Relaxed structures: F-43m SiGe(110) on I-42d CaGeN2(110)

4 cells of SiGe(110) on 3 of CaGeN2(110), with [1-10] along [1-10]; the film is strained by −1.7% and −4.2% in the plane and +2.3% along its normal. The learned potential PET-MAD placed the film on the substrate, for up to three pairs of terminations. DFT then relaxed up to 6 Å on each side of the interface, with the rest of the substrate held and the rest of the film rigid, and the same atoms of each slab alone.

The interface (Ca30Ge78H8N60Si48), relaxed in r2SCAN+rVV10:
224
Lattice="-5.6585 5.2024 0 -4.3451 -10.4047 0 0 0 57.6" pbc="T T F"
N -5.556 -5.267 7.26
N -5.994 -0.065 7.26
N -0.773 -0.065 7.26
Ca -4.687 -7.963 7.386
Ca -5.125 -2.761 7.386
Ca -5.562 2.442 7.386
Ge -7.168 -5.051 7.895
Ge -7.606 0.151 7.895
Ge -2.385 0.151 7.895
N -8.142 -3.507 7.99
N -2.921 -3.507 7.99
N -3.359 1.696 7.99
N -7.731 -6.071 9.291
N -8.168 -0.868 9.291
N -2.948 -0.868 9.291
Ca -9.875 -5.144 9.486
Ca -4.654 -5.144 9.486
Ge -7.623 -2.608 9.548
Ge -2.403 -2.608 9.548
Ca -5.092 0.058 9.486
Ge -2.841 2.594 9.548
N -5.388 -8.238 9.784
N -5.826 -3.035 9.784
N -6.264 2.167 9.784
N -8.441 -3.062 11.148
N -3.22 -3.062 11.148
N -3.658 2.141 11.148
Ge -4.565 -7.796 11.419
Ge -5.003 -2.594 11.419
Ge -5.441 2.609 11.419
Ca -7.34 -5.18 11.472
Ca -7.777 0.023 11.472
Ca -2.557 0.023 11.472
N -5.146 -6.057 11.731
N -5.584 -0.855 11.731
N -0.363 -0.855 11.731
N -4.938 -8.66 13.042
N -5.376 -3.457 13.042
N -5.814 1.745 13.042
Ge -4.783 -5.202 13.346
Ca -7.612 -2.601 13.346
Ca -2.392 -2.601 13.346
Ge -5.221 0 13.346
Ge 0 0 13.346
Ca -2.829 2.601 13.346
N -8.215 -5.647 13.65
N -2.994 -5.647 13.65
N -3.432 -0.444 13.65
N -5.605 -5.647 14.963
N -6.043 -0.444 14.963
N -0.822 -0.444 14.963
Ca -4.564 -7.804 15.268
Ge -7.393 -5.202 15.268
Ge -2.173 -5.202 15.268
Ca -5.002 -2.601 15.268
Ge -2.61 0 15.268
Ca -5.44 2.601 15.268
N -7.986 -3.457 15.572
N -2.765 -3.457 15.572
N -3.203 1.745 15.572
N -7.767 -6.059 16.885
N -2.546 -6.059 16.885
N -2.984 -0.856 16.885
Ca -4.783 -5.202 17.189
Ge -7.612 -2.601 17.189
Ge -2.392 -2.601 17.189
Ca -5.221 0 17.189
Ca 0 0 17.189
Ge -2.829 2.601 17.189
N -5.386 -8.248 17.493
N -5.824 -3.046 17.493
N -6.261 2.157 17.493
N -8.434 -3.046 18.806
N -3.213 -3.046 18.806
N -3.651 2.157 18.806
Ge -4.564 -7.804 19.111
Ca -7.393 -5.202 19.111
Ca -2.173 -5.202 19.111
Ge -5.002 -2.601 19.111
Ca -2.61 0 19.111
Ge -5.44 2.601 19.111
N -5.157 -6.059 19.415
N -5.595 -0.856 19.415
N -0.374 -0.856 19.415
N -5.016 -8.693 20.688
N -5.803 1.733 20.743
N -5.292 -3.391 20.763
Ge -4.763 -5.142 20.993
Ca -2.409 -2.624 21.034
Ca -7.441 -2.472 21.009
Ge -0.034 -0.012 21.032
Ge -5.232 -0.025 21.056
Ca -2.965 2.413 21.075
N -8.278 -5.813 21.293
N -2.971 -5.558 21.308
N -3.429 -0.4 21.314
N -5.594 -5.526 22.609
N -0.89 -0.482 22.639
Ca -4.414 -7.564 22.724
N -6.035 -0.549 22.677
Ge -7.408 -5.27 22.827
N -8.064 -3.562 23.043
Ge -2.68 -0.117 22.997
Ge -7.809 -0.024 22.971
Ca -5.567 2.61 22.983
Ca -4.911 -2.623 23.16
N -2.379 -3.427 23.332
N -3.398 1.574 23.418
N -2.874 -6.215 24.32
N -7.749 -6.112 24.47
N -3.247 -1.071 24.498
Ca -9.889 -5.191 24.694
Ge -7.853 -2.706 24.665
Ge -7.111 -7.803 24.818
N -5.272 -7.911 24.852
Ca -5.204 -5.42 24.945
Ca -5.061 0.235 24.938
Ge -2.36 -2.604 25.019
N -6.158 -3.169 25.219
N -6.172 2.791 25.478
Si -4.151 -7.958 26.152
Si -5.88 -2.875 26.893
Si -5.595 3.26 27.036
Ge -3.611 -3.56 27.054
Ge -6.59 -0.66 27.236
Si -3.287 -5.983 27.323
Ge -3.244 2.326 27.387
Ge -4.824 -9.891 27.556
Ge -6.953 -4.12 28.855
Si -6.604 -6.512 29.045
Si -2.987 -2.353 29.048
Ge -3.396 0.099 28.965
Ge -6.342 2.464 29.187
Ge -4.243 -6.689 29.338
Si -9.29 -3.777 29.349
Si -5.813 0.171 29.255
Si -6.219 -3.176 31.046
Ge -3.864 -3.292 31.111
Si -2.581 0.805 31.13
Ge -7.417 -7.293 31.16
Si -3.339 -5.607 31.209
Ge -6.666 -0.847 31.204
Si -5.406 3.4 31.164
Ge -4.59 -9.931 31.255
Ge -4.211 -6.635 33.163
Si -6.545 -6.336 33.163
Ge -7.041 -4.034 33.163
Si -9.374 -3.735 33.163
Si -2.958 -2.434 33.163
Ge -3.454 -0.132 33.163
Si -5.787 0.167 33.163
Ge -6.283 2.469 33.163
Ge -4.59 -9.887 35.164
Ge -7.42 -7.286 35.164
Si -3.337 -5.686 35.164
Ge -3.833 -3.384 35.164
Si -6.166 -3.084 35.164
Ge -6.662 -0.783 35.164
Si -2.579 0.817 35.164
Si -5.408 3.419 35.164
Ge -4.211 -6.635 37.165
Si -6.545 -6.336 37.165
Ge -7.041 -4.034 37.165
Si -9.374 -3.735 37.165
Si -2.958 -2.434 37.165
Ge -3.454 -0.132 37.165
Si -5.787 0.167 37.165
Ge -6.283 2.469 37.165
Ge -4.59 -9.887 39.166
Ge -7.42 -7.286 39.166
Si -3.337 -5.686 39.166
Ge -3.833 -3.384 39.166
Si -6.166 -3.084 39.166
Ge -6.662 -0.783 39.166
Si -2.579 0.817 39.166
Si -5.408 3.419 39.166
Ge -4.211 -6.635 41.167
Si -6.545 -6.336 41.167
Ge -7.041 -4.034 41.167
Si -9.374 -3.735 41.167
Si -2.958 -2.434 41.167
Ge -3.454 -0.132 41.167
Si -5.787 0.167 41.167
Ge -6.283 2.469 41.167
Ge -4.59 -9.887 43.168
Ge -7.42 -7.286 43.168
Si -3.337 -5.686 43.168
Ge -3.833 -3.384 43.168
Si -6.166 -3.084 43.168
Ge -6.662 -0.783 43.168
Si -2.579 0.817 43.168
Si -5.408 3.419 43.168
Ge -4.208 -6.637 45.163
Si -6.542 -6.335 45.164
Ge -7.037 -4.036 45.163
Si -9.372 -3.734 45.164
Si -2.955 -2.433 45.164
Ge -3.45 -0.134 45.163
Si -5.784 0.168 45.164
Ge -6.279 2.467 45.163
Ge -4.583 -9.886 47.161
Ge -7.412 -7.285 47.161
Si -3.337 -5.69 47.164
Ge -3.825 -3.383 47.161
Si -6.166 -3.089 47.164
Ge -6.654 -0.782 47.161
Si -2.579 0.812 47.164
Si -5.408 3.414 47.164
Ge -4.215 -6.644 49.15
Ge -7.044 -4.042 49.15
Ge -3.457 -0.141 49.15
Ge -6.286 2.461 49.15
Si -6.543 -6.337 49.16
Si -9.373 -3.736 49.16
Si -2.956 -2.435 49.16
Si -5.785 0.166 49.16
H -4.356 -9.633 50.313
H -7.185 -7.031 50.313
H -3.598 -3.13 50.313
H -6.427 -0.528 50.313
H -3.569 -5.938 50.352
H -6.398 -3.337 50.352
H -2.811 0.565 50.352
H -5.64 3.166 50.352

The strained slab of F-43m SiGe(110) alone (Ge48H8Si48), relaxed in r2SCAN+rVV10:
104
Lattice="-5.6585 5.2024 0 -4.3451 -10.4047 0 0 0 38.4" pbc="T T F"
Ge -4.286 -9.782 7.412
Ge -7.116 -7.182 7.412
Ge -3.787 -3.045 7.414
Ge -6.617 -0.445 7.413
Si -3.189 -5.198 8.229
Si -6.018 -2.596 8.229
Si -2.136 1.036 8.228
Si -4.965 3.638 8.228
Si -3.85 -8.905 9.698
Si -6.679 -6.304 9.698
Si -2.946 -2.535 9.697
Si -5.775 0.066 9.697
Ge -4.311 -6.573 9.796
Ge -7.14 -3.972 9.795
Ge -3.412 -0.197 9.795
Ge -6.241 2.405 9.795
Ge -4.623 -9.874 11.761
Ge -7.452 -7.273 11.761
Si -3.37 -5.691 11.812
Ge -3.849 -3.386 11.76
Si -6.199 -3.09 11.812
Ge -6.678 -0.784 11.76
Si -2.615 0.815 11.812
Si -5.445 3.416 11.813
Si -3.756 -8.948 13.792
Ge -4.252 -6.647 13.793
Si -6.585 -6.347 13.792
Ge -7.081 -4.046 13.793
Si -2.998 -2.445 13.792
Ge -3.494 -0.144 13.793
Si -5.827 0.156 13.792
Ge -6.323 2.457 13.793
Ge -4.631 -9.898 15.794
Ge -7.46 -7.297 15.794
Si -3.377 -5.697 15.793
Ge -3.873 -3.395 15.794
Si -6.206 -3.096 15.793
Ge -6.702 -0.794 15.794
Si -2.619 0.806 15.793
Si -5.448 3.407 15.793
Si -3.756 -8.948 17.794
Ge -4.252 -6.647 17.794
Si -6.585 -6.347 17.794
Ge -7.081 -4.046 17.794
Si -2.998 -2.445 17.794
Ge -3.494 -0.144 17.794
Si -5.827 0.156 17.794
Ge -6.323 2.457 17.794
Ge -4.631 -9.898 19.795
Ge -7.46 -7.297 19.795
Si -3.377 -5.697 19.795
Ge -3.873 -3.395 19.795
Si -6.206 -3.096 19.795
Ge -6.702 -0.794 19.795
Si -2.619 0.806 19.795
Si -5.448 3.407 19.795
Si -3.756 -8.948 21.796
Ge -4.252 -6.647 21.796
Si -6.585 -6.347 21.796
Ge -7.081 -4.046 21.796
Si -2.998 -2.445 21.796
Ge -3.494 -0.144 21.796
Si -5.827 0.156 21.796
Ge -6.323 2.457 21.796
Ge -4.631 -9.898 23.797
Ge -7.46 -7.297 23.797
Si -3.377 -5.697 23.797
Ge -3.873 -3.395 23.797
Si -6.206 -3.096 23.797
Ge -6.702 -0.794 23.797
Si -2.619 0.806 23.797
Si -5.448 3.407 23.797
Si -3.753 -8.948 25.793
Ge -4.248 -6.648 25.792
Si -6.582 -6.346 25.793
Ge -7.077 -4.047 25.792
Si -2.995 -2.445 25.793
Ge -3.49 -0.146 25.792
Si -5.825 0.157 25.793
Ge -6.319 2.456 25.792
Ge -4.623 -9.898 27.79
Ge -7.452 -7.296 27.79
Si -3.377 -5.702 27.793
Ge -3.865 -3.395 27.79
Si -6.206 -3.101 27.793
Ge -6.694 -0.794 27.79
Si -2.619 0.801 27.793
Si -5.448 3.402 27.793
Si -3.754 -8.95 29.789
Ge -4.255 -6.655 29.779
Si -6.584 -6.348 29.789
Ge -7.084 -4.054 29.779
Si -2.996 -2.447 29.789
Ge -3.497 -0.152 29.779
Si -5.826 0.155 29.789
Ge -6.327 2.449 29.779
H -4.396 -9.644 30.942
H -7.225 -7.043 30.942
H -3.638 -3.141 30.942
H -6.468 -0.54 30.942
H -3.609 -5.949 30.981
H -6.439 -3.348 30.981
H -2.851 0.554 30.981
H -5.681 3.155 30.981
